Relaxed crystal structures

La6Fe13Al (I4/mcm), relaxed in r2SCAN:
{"group": "I4/mcm", "cell": {"a": 8.125, "c": 24.17}, "sites": [["La", "8f", 0, 0, 0.1085], ["La", "16l", 0.1639, 0.6639, 0.187], ["Fe", "4d", 0, 0.5, 0], ["Fe", "16k", 0.0666, 0.2086, 0], ["Fe", "16l", 0.1107, 0.6107, 0.4107], ["Fe", "16l", 0.1792, 0.6792, 0.0563], ["Al", "4a", 0, 0, 0.25]]}

Th6MnTl2 (P-62m), relaxed in r2SCAN:
{"group": "P-62m", "cell": {"a": 8.954, "c": 3.783}, "sites": [["Th", "3f", 0.388, 0, 0], ["Th", "3g", 0.7514, 0, 0.5], ["Mn", "1a", 0, 0, 0], ["Tl", "2d", "1/3", "2/3", 0.5]]}

Th6MnTl2 (P-62m), relaxed in revTPSS:
{"group": "P-62m", "cell": {"a": 8.81, "c": 3.724}, "sites": [["Th", "3f", 0.3889, 0, 0], ["Th", "3g", 0.7633, 0, 0.5], ["Mn", "1a", 0, 0, 0], ["Tl", "2d", "1/3", "2/3", 0.5]]}

Mn5Co6Al (P-3m1), relaxed in r2SCAN:
{"group": "P-3m1", "cell": {"a": 4.01, "c": 9.829}, "sites": [["Al", "1a", 0, 0, 0], ["Mn", "1b", 0, 0, 0.5], ["Mn", "2d", "1/3", "2/3", 0.8366], ["Mn", "2d", "1/3", "2/3", 0.3331], ["Co", "2d", "1/3", "2/3", 0.0872], ["Co", "2c", 0, 0, 0.2517], ["Co", "2d", "1/3", "2/3", 0.584]]}

MnFe14Ga (Cmmm), relaxed in r2SCAN:
{"group": "Cmmm", "cell": {"a": 5.783, "b": 8.156, "c": 8.11}, "sites": [["Mn", "2a", 0, 0, 0], ["Fe", "2c", 0.5, 0, 0.5], ["Fe", "2d", 0, 0, 0.5], ["Fe", "4e", 0.25, 0.25, 0], ["Fe", "4f", 0.25, 0.25, 0.5], ["Fe", "8n", 0, 0.2484, 0.2476], ["Fe", "8o", 0.2501, 0, 0.2579], ["Ga", "2b", 0.5, 0, 0]]}

MnFe14Ga (Pm-3m), relaxed in r2SCAN:
{"group": "Pm-3m", "cell": {"a": 5.771}, "sites": [["Ga", "1a", 0, 0, 0], ["Mn", "1b", 0.5, 0.5, 0.5], ["Fe", "3c", 0, 0.5, 0.5], ["Fe", "3d", 0.5, 0, 0], ["Fe", "8g", 0.2495, 0.2495, 0.2495]]}
